Relaxed surfaces of MnLiAs (F-43m)

Miller indices refer to the conventional cell with roughly a = 6.1 Å. A slab's termination, or an adsorbate's site, needn't be the most stable one. Unless it was free, the lattice is the bulk crystal's, which may come from another functional.

A (111) slab (12 As, 12 Li and 12 Mn atoms), relaxed in r2SCAN with the first 12 atoms held:
36
Lattice="7.354 0 0 0 8.4817 0 0 0 22.9417" pbc="T T F"
Mn 4.908 0 10.605
Mn 1.231 2.12 10.605
Mn 4.908 4.241 10.605
Mn 1.231 6.361 10.605
As 2.458 0 11.471
As 6.135 2.12 11.471
As 2.458 4.241 11.471
As 6.135 6.361 11.471
Li 0.009 0 12.337
Li 3.686 2.12 12.337
Li 0.009 4.241 12.337
Li 3.686 6.361 12.337
Mn 0.008 0.005 7.386
Mn 3.685 2.115 7.386
Mn 0.008 4.246 7.386
Mn 3.685 6.356 7.386
As 1.235 2.127 7.88
As 4.912 4.234 7.88
As 1.235 6.368 7.88
As 4.912 8.475 7.88
Li 6.137 2.122 8.947
Li 2.46 4.239 8.947
Li 6.137 6.363 8.947
Li 2.46 8.48 8.947
Mn 2.461 0.012 14.149
Mn 6.138 2.108 14.149
Mn 2.461 4.253 14.149
Mn 6.138 6.349 14.149
As 0.004 0.005 14.922
As 3.681 2.115 14.922
As 0.004 4.246 14.922
As 3.681 6.356 14.922
Li 1.231 2.128 15.775
Li 4.908 4.233 15.775
Li 1.231 6.369 15.775
Li 4.908 8.474 15.775

A (110) slab (12 As, 12 Li and 12 Mn atoms), relaxed in r2SCAN:
36
Lattice="7.354 0 0 2.4628 6.9293 0 0 0 24.8821" pbc="T T F"
Li 6.161 1.742 6.982
Li 3.715 5.207 6.982
As 3.688 2.594 7.094
As 8.596 6.058 7.094
Mn 3.925 0.183 7.528
Mn 1.479 3.648 7.528
As 7.306 2.562 9.229
Mn 4.839 3.409 9.22
As 4.86 6.027 9.229
Mn 9.747 6.874 9.22
Li 2.396 1.692 9.306
Li 7.304 5.156 9.306
Li 6.095 1.711 11.373
As 3.644 2.579 11.4
Mn 8.551 3.445 11.375
Li 3.65 5.176 11.373
As 8.553 6.043 11.4
Mn 6.105 6.91 11.375
Li 2.418 1.711 13.51
As 7.321 2.579 13.482
Mn 4.874 3.445 13.507
Li 7.327 5.176 13.51
As 4.876 6.043 13.482
Mn 9.782 6.91 13.507
Li 6.073 1.692 15.576
Li 3.627 5.156 15.576
As 3.629 2.562 15.653
Mn 8.516 3.409 15.662
As 8.537 6.027 15.653
Mn 6.07 6.874 15.662
Mn 0.248 0.183 17.354
Mn 5.156 3.648 17.354
As 7.365 2.594 17.788
As 4.919 6.058 17.788
Li 2.484 1.742 17.9
Li 7.392 5.207 17.9

A (331) slab (32 As, 32 Li and 32 Mn atoms), relaxed in r2SCAN with the first 36 atoms held:
96
Lattice="8.4817 0 0 0 18.5162 0 0 0 25.9764" pbc="T T F"
Mn 2.12 0.496 11.268
Mn 6.361 0.496 11.268
Mn 0 9.754 11.268
Mn 4.241 9.754 11.268
As 0 1.958 11.612
As 4.241 1.958 11.612
As 2.12 11.216 11.612
As 6.361 11.216 11.612
Li 2.12 3.42 11.956
Li 6.361 3.42 11.956
Li 0 12.678 11.956
Li 4.241 12.678 11.956
Mn 2.12 6.344 12.644
Mn 6.361 6.344 12.644
Mn 0 15.602 12.644
Mn 4.241 15.602 12.644
As 0 7.806 12.988
As 4.241 7.806 12.988
As 2.12 17.064 12.988
As 6.361 17.064 12.988
Li 0 0.01 13.332
Li 4.241 0.01 13.332
Li 2.12 9.268 13.332
Li 6.361 9.268 13.332
Mn 0 2.934 14.02
Mn 4.241 2.934 14.02
Mn 2.12 12.192 14.02
Mn 6.361 12.192 14.02
As 2.12 4.396 14.364
As 6.361 4.396 14.364
As 0 13.655 14.364
As 4.241 13.655 14.364
Li 0 5.859 14.708
Li 4.241 5.859 14.708
Li 2.12 15.117 14.708
Li 6.361 15.117 14.708
Mn 2.115 1.67 7.395
Mn 6.355 1.67 7.395
As 0.01 2.966 7.414
As 4.251 2.966 7.414
Li 2.131 4.471 7.695
Li 6.372 4.471 7.695
Mn 4.228 16.725 8.758
Mn 8.469 16.725 8.758
As 2.105 18.038 8.778
As 6.346 18.038 8.778
As 0.008 8.855 8.859
As 4.249 8.855 8.859
Mn 2.115 7.567 8.963
Mn 6.356 7.567 8.963
Li 2.128 10.311 9.113
Li 6.369 10.311 9.113
Li 4.237 1.063 9.211
Li 8.478 1.063 9.211
Mn 0.007 3.889 9.823
Mn 4.248 3.889 9.823
As 2.121 5.351 10.173
As 6.362 5.351 10.173
As 0.002 14.641 10.161
As 4.243 14.641 10.161
Mn 2.12 13.328 10.292
Mn 6.361 13.328 10.292
Li 0.001 6.806 10.629
Li 4.242 6.806 10.629
Li 2.113 16.162 10.622
Li 6.354 16.162 10.622
Mn 4.222 8.805 15.404
Mn 8.463 8.805 15.404
Mn 2.129 18.028 15.458
Mn 6.37 18.028 15.458
As 2.121 10.281 15.694
As 6.362 10.281 15.694
As 0.003 0.979 15.783
As 4.244 0.979 15.783
Li 2.124 2.49 16.073
Li 6.365 2.49 16.073
Li 0.003 11.619 16.082
Li 4.244 11.619 16.082
Mn 4.238 15.036 16.515
Mn 8.479 15.036 16.515
Mn 2.132 5.449 16.801
Mn 6.373 5.449 16.801
As 4.231 6.893 17.098
As 8.472 6.893 17.098
As 2.132 16.129 17.175
As 6.373 16.129 17.175
Li 2.108 8.328 17.422
Li 6.349 8.328 17.422
Li 0.013 17.618 17.634
Li 4.254 17.618 17.634
Mn 0.001 2.474 17.884
Mn 4.242 2.474 17.884
As 2.135 3.544 18.54
As 6.376 3.544 18.54
Li 0.011 5.102 18.929
Li 4.252 5.102 18.929

A (211) slab (20 As, 20 Li and 20 Mn atoms), relaxed in r2SCAN with the first 18 atoms held:
60
Lattice="8.4817 0 0 4.2409 10.394 0 0 0 26.5366" pbc="T T F"
As 4.241 0.874 12.043
As 8.482 0.874 12.043
Mn 4.241 3.473 12.043
Mn 8.482 3.473 12.043
Li 4.241 8.67 12.043
Li 8.482 8.67 12.043
Li 2.12 1.742 13.268
Li 6.361 1.742 13.268
As 2.12 4.341 13.268
As 6.361 4.341 13.268
Mn 6.361 6.939 13.268
Mn 10.602 6.939 13.268
Mn 4.241 0.012 14.494
Mn 8.482 0.012 14.494
Li 4.241 5.209 14.494
Li 8.482 5.209 14.494
As 4.241 7.808 14.494
As 8.482 7.808 14.494
Li 6.818 8.668 8.335
Li 10.021 8.781 8.348
As 2.011 0.715 8.383
As 6.508 0.759 8.391
Mn 2.137 3.185 8.714
Mn 6.352 3.189 8.721
Mn 4.256 9.726 9.042
Li 4.249 1.344 9.395
Mn 4.261 6.918 9.352
As 4.24 4.317 9.506
As 8.49 4.332 9.533
Li 8.488 1.815 9.673
Mn 8.492 6.791 9.971
As 10.666 7.829 10.715
Mn 2.133 0.034 10.822
Li 2.205 5.198 10.827
Li 6.288 5.185 10.83
As 6.324 7.788 10.764
Mn 6.331 0.063 10.858
As 6.369 0.888 15.65
As 2.127 0.882 15.744
Mn 2.118 3.52 15.715
Li 6.361 8.583 15.722
Mn 6.37 3.508 15.774
Li 10.603 8.683 15.756
Li 4.356 1.72 16.87
Li 8.386 1.753 16.881
As 4.165 4.309 17.026
As 8.532 4.322 16.993
Mn 4.196 6.926 16.997
Mn 8.516 6.935 16.985
Mn 6.381 10.091 18.071
Mn 6.393 0.075 18.169
Li 10.58 5.376 18.216
As 6.368 7.647 18.186
As 10.623 7.87 18.186
Li 6.367 5.058 18.307
Mn 2.166 2.393 18.369
As 4.016 0.796 19.196
As 8.764 0.833 19.197
Li 8.5 8.641 19.442
Li 4.272 8.662 19.442
